Relaxed structures: Pnma LaYO3(100) on F-43m TiPtGe(110)

1 cell of LaYO3(100) on 2 of TiPtGe(110), with [001] along [001]; the film is strained by +1.2% and −1.1% in the plane and +0.0% along its normal. The learned potential PET-MAD placed the film on the substrate, for up to three pairs of terminations. DFT then relaxed up to 6 Å on each side of the interface, with the rest of the substrate held and the rest of the film rigid, and the same atoms of each slab alone.

The strained slab of Pnma LaYO3(100) alone (12 La, 36 O and 12 Y atoms), relaxed in r2SCAN+rVV10:
60
Lattice="0 5.937 0 -8.3962 0 0 0 0 30.24" pbc="T T F"
O -8.238 0.448 6.739
O -4.344 0.448 6.737
O -6.292 3.304 7.15
La -2.093 5.669 7.396
Y -8.284 2.464 7.582
Y -4.299 2.464 7.582
La -6.29 5.524 7.696
O -2.094 2.011 7.76
O -3.601 4.324 8.736
O -0.589 4.323 8.739
O -7.873 1.542 9.461
O -4.713 1.542 9.461
La -2.093 2.757 10.22
O -6.292 4.816 10.151
Y -8.378 5.575 10.546
Y -4.205 5.575 10.543
O -2.093 0.406 10.806
La -6.293 2.558 10.899
O -3.609 3.788 11.744
O -0.579 3.78 11.743
O -7.801 0.825 12.421
O -4.77 0.809 12.427
O -6.289 3.421 13.235
La -2.092 5.52 13.303
Y -8.388 2.639 13.603
Y -4.188 2.64 13.602
La -6.284 5.697 13.901
O -2.091 1.858 13.972
O -3.604 4.471 14.775
O -0.568 4.46 14.781
O -7.808 1.504 15.468
O -4.774 1.487 15.459
La -2.086 2.73 16.343
O -6.287 4.829 16.271
Y -8.386 5.609 16.64
Y -4.188 5.609 16.638
La -6.291 2.55 16.938
O -2.089 0.455 17.01
O -3.609 3.788 17.819
O -0.579 3.78 17.818
O -7.801 0.825 18.495
O -4.77 0.809 18.502
La -2.1 5.529 19.34
O -6.292 3.375 19.405
Y -4.182 2.607 19.702
Y -0.006 2.607 19.703
La -6.289 5.733 20.02
O -2.095 1.847 20.111
O -3.672 4.524 20.769
O -0.531 4.518 20.774
O -7.784 1.357 21.505
O -4.802 1.357 21.506
O -6.291 4.958 22.438
La -2.091 2.549 22.569
Y -0.096 5.428 22.65
Y -4.093 5.427 22.654
La -6.291 2.698 22.857
O -2.093 0.34 23.083
O -4.052 3.409 23.512
O -0.128 3.407 23.512
